Relaxed structures from a DFT study of SiC adsorbed on Si-terminated TaSi2(10-12)

They can include metastable forms and reference structures, such as a clean host or a free molecule. Learned potentials proposed many of the starting structures, and made any amorphous part.

A slab (CSi61Ta27), relaxed in rev-vdW-DF2 with the first 45 atoms held:
89
Lattice="14.3049 0 0 -4.6427 10.6756 0 0 0 22.5" pbc="T T F"
Si 10.787 1.638 6
Si 6.519 2.264 6.038
Si -0.298 5.197 6
Si 9.74 5.822 6.038
Si 2.923 8.755 6
Si -1.344 9.381 6.038
Si 13.721 0.529 6.488
Si 2.636 4.087 6.488
Si 5.857 7.646 6.488
Ta 8.317 0.564 6.88
Si 4.068 1.101 6.86
Ta 11.538 4.123 6.88
Si 7.289 4.66 6.86
Ta 0.454 7.681 6.88
Si 10.509 8.218 6.86
Ta 0.257 3.004 7.31
Ta 3.478 6.563 7.31
Ta 6.698 10.121 7.31
Ta 1.67 0.107 7.74
Ta 4.891 3.665 7.74
Ta 8.112 7.224 7.74
Si 9.069 3.049 7.759
Si -2.015 6.607 7.759
Si 1.205 10.166 7.759
Si 12.182 1.921 8.132
Si 1.098 5.48 8.132
Si 4.319 9.038 8.132
Si 6.761 2.045 8.581
Si 2.493 2.671 8.62
Si 9.981 5.604 8.581
Si 5.714 6.229 8.62
Si -1.103 9.162 8.581
Si 8.935 9.788 8.62
Si 9.695 0.936 9.069
Si -1.389 4.494 9.069
Si 1.831 8.053 9.069
Si 0.042 1.508 9.442
Si 3.263 5.067 9.442
Si 6.483 8.625 9.442
Ta 4.291 0.971 9.461
Ta 7.512 4.53 9.461
Ta 10.733 8.088 9.461
Ta 10.536 3.411 9.891
Ta -0.548 6.97 9.891
Ta 2.672 10.528 9.891
Ta 11.952 0.52 10.3
Si 5.06 3.458 10.325
Ta 0.85 4.071 10.289
Si 8.271 6.998 10.318
Ta 4.085 7.622 10.317
Si -2.812 10.554 10.314
Si 8.188 2.304 10.693
Si 11.399 5.878 10.694
Si 0.319 9.439 10.705
Si 2.682 2.466 11.243
Si 12.776 3.079 11.159
Si 5.952 6.019 11.19
Si 1.67 6.636 11.212
Si 4.907 10.186 11.162
Si 9.147 9.576 11.257
Si 8.874 4.898 11.713
Si -2.199 8.469 11.718
Si 5.618 1.397 11.769
Ta 0.281 1.414 12.034
Ta 3.485 4.969 11.959
Ta 6.728 8.536 12.03
Si -0.732 5.477 12.149
Si 10.404 1.943 12.205
Si 2.518 9.054 12.22
Ta 3.32 0.22 12.394
Ta 6.545 3.826 12.426
Ta 9.783 7.342 12.395
Ta 7.905 0.933 12.847
Ta 11.12 4.478 12.842
Si 12.216 0.338 12.929
Si 1.078 3.962 12.949
Ta 0.07 8.011 12.85
Si 4.421 7.612 12.996
Si 7.407 6.284 13.19
Si -3.704 9.784 13.235
Si 3.969 2.666 13.352
Si 12.87 2.771 13.576
Si 8.875 3.307 13.634
Si -2.193 6.861 13.634
Si 5.161 10.066 13.588
Si 1.018 10.403 13.647
Si 1.823 6.236 13.769
C 3.71 6.141 13.902
Si 4.88 4.718 14.25

A slab (CSi61Ta27), relaxed in rev-vdW-DF2 with the first 45 atoms held:
89
Lattice="14.3049 0 0 -4.6427 10.6756 0 0 0 22.5" pbc="T T F"
Si 10.787 1.638 6
Si 6.519 2.264 6.038
Si -0.298 5.197 6
Si 9.74 5.822 6.038
Si 2.923 8.755 6
Si -1.344 9.381 6.038
Si 13.721 0.529 6.488
Si 2.636 4.087 6.488
Si 5.857 7.646 6.488
Ta 8.317 0.564 6.88
Si 4.068 1.101 6.86
Ta 11.538 4.123 6.88
Si 7.289 4.66 6.86
Ta 0.454 7.681 6.88
Si 10.509 8.218 6.86
Ta 0.257 3.004 7.31
Ta 3.478 6.563 7.31
Ta 6.698 10.121 7.31
Ta 1.67 0.107 7.74
Ta 4.891 3.665 7.74
Ta 8.112 7.224 7.74
Si 9.069 3.049 7.759
Si -2.015 6.607 7.759
Si 1.205 10.166 7.759
Si 12.182 1.921 8.132
Si 1.098 5.48 8.132
Si 4.319 9.038 8.132
Si 6.761 2.045 8.581
Si 2.493 2.671 8.62
Si 9.981 5.604 8.581
Si 5.714 6.229 8.62
Si -1.103 9.162 8.581
Si 8.935 9.788 8.62
Si 9.695 0.936 9.069
Si -1.389 4.494 9.069
Si 1.831 8.053 9.069
Si 0.042 1.508 9.442
Si 3.263 5.067 9.442
Si 6.483 8.625 9.442
Ta 4.291 0.971 9.461
Ta 7.512 4.53 9.461
Ta 10.733 8.088 9.461
Ta 10.536 3.411 9.891
Ta -0.548 6.97 9.891
Ta 2.672 10.528 9.891
Ta 11.952 0.507 10.324
Si 5.039 3.438 10.313
Ta 0.864 4.069 10.295
Si 8.282 7.001 10.331
Ta 4.08 7.627 10.315
Si -2.8 10.564 10.313
Si 8.184 2.327 10.695
Si 11.413 5.872 10.685
Si 0.315 9.445 10.704
Si 12.763 3.087 11.187
Si 5.951 6.013 11.182
Si 1.696 6.638 11.17
Si 9.201 9.594 11.18
Si 4.92 10.193 11.173
Si 2.705 2.459 11.253
Si 5.642 1.353 11.716
Si 8.86 4.907 11.71
Si -2.224 8.482 11.75
Ta 0.285 1.432 12.004
Ta 3.499 4.96 12.03
Ta 6.767 8.511 12.065
Si 10.386 1.924 12.212
Si -0.688 5.49 12.202
Si 2.545 9.044 12.197
Ta 3.322 0.232 12.401
Ta 6.54 3.775 12.385
Ta 9.749 7.367 12.419
Ta 7.915 0.908 12.826
Ta 11.128 4.488 12.842
Ta 0.049 8.035 12.849
Si 1.11 3.842 12.932
Si 12.253 0.295 12.986
Si 4.45 7.317 12.975
Si 4.127 2.653 13.25
Si -3.753 9.854 13.247
Si 6.817 6.11 13.491
Si 12.772 2.651 13.6
Si 8.868 3.301 13.624
Si 1.712 6.231 13.568
Si -2.202 6.855 13.63
Si 4.855 9.727 13.582
Si 1.006 10.423 13.614
C 7.983 7.5 13.678
Si 8.486 9.068 14.491

A slab (CSi61Ta27), relaxed in rev-vdW-DF2 with the first 45 atoms held:
89
Lattice="14.3049 0 0 -4.6427 10.6756 0 0 0 22.5" pbc="T T F"
Si 10.787 1.638 6
Si 6.519 2.264 6.038
Si -0.298 5.197 6
Si 9.74 5.822 6.038
Si 2.923 8.755 6
Si -1.344 9.381 6.038
Si 13.721 0.529 6.488
Si 2.636 4.087 6.488
Si 5.857 7.646 6.488
Ta 8.317 0.564 6.88
Si 4.068 1.101 6.86
Ta 11.538 4.123 6.88
Si 7.289 4.66 6.86
Ta 0.454 7.681 6.88
Si 10.509 8.218 6.86
Ta 0.257 3.004 7.31
Ta 3.478 6.563 7.31
Ta 6.698 10.121 7.31
Ta 1.67 0.107 7.74
Ta 4.891 3.665 7.74
Ta 8.112 7.224 7.74
Si 9.069 3.049 7.759
Si -2.015 6.607 7.759
Si 1.205 10.166 7.759
Si 12.182 1.921 8.132
Si 1.098 5.48 8.132
Si 4.319 9.038 8.132
Si 6.761 2.045 8.581
Si 2.493 2.671 8.62
Si 9.981 5.604 8.581
Si 5.714 6.229 8.62
Si -1.103 9.162 8.581
Si 8.935 9.788 8.62
Si 9.695 0.936 9.069
Si -1.389 4.494 9.069
Si 1.831 8.053 9.069
Si 0.042 1.508 9.442
Si 3.263 5.067 9.442
Si 6.483 8.625 9.442
Ta 4.291 0.971 9.461
Ta 7.512 4.53 9.461
Ta 10.733 8.088 9.461
Ta 10.536 3.411 9.891
Ta -0.548 6.97 9.891
Ta 2.672 10.528 9.891
Ta 11.952 0.501 10.33
Si 5.051 3.438 10.318
Ta 0.869 4.072 10.293
Si 8.284 7.007 10.328
Ta 4.068 7.627 10.28
Si -2.811 10.553 10.314
Si 8.183 2.327 10.709
Si 11.403 5.868 10.696
Si 0.311 9.438 10.692
Si 2.716 2.46 11.243
Si 12.774 3.073 11.163
Si 1.687 6.63 11.157
Si 9.196 9.59 11.198
Si 4.917 10.197 11.218
Si 5.908 6.023 11.25
Si 5.665 1.355 11.721
Si 8.851 4.939 11.74
Si -2.23 8.462 11.723
Ta 0.313 1.437 12.013
Ta 3.496 4.966 12.032
Ta 6.715 8.5 11.987
Si 10.424 1.905 12.241
Si -0.695 5.5 12.202
Si 2.494 9.028 12.15
Ta 3.333 0.226 12.386
Ta 6.546 3.777 12.408
Ta 9.702 7.393 12.476
Ta 7.937 0.886 12.841
Ta 11.131 4.492 12.841
Ta 0.038 8.034 12.834
Si 1.111 3.872 12.923
Si 4.285 7.42 12.909
Si 12.358 0.393 13.018
Si 4.143 2.661 13.234
Si -3.674 9.84 13.241
Si 7.246 6.111 13.392
Si 12.929 2.824 13.58
Si 8.9 3.259 13.634
Si 1.722 6.264 13.566
Si -2.229 6.879 13.639
Si 1.023 10.415 13.625
C 7.932 7.791 13.719
Si 4.948 9.667 13.73
Si 7.215 9.316 14.584
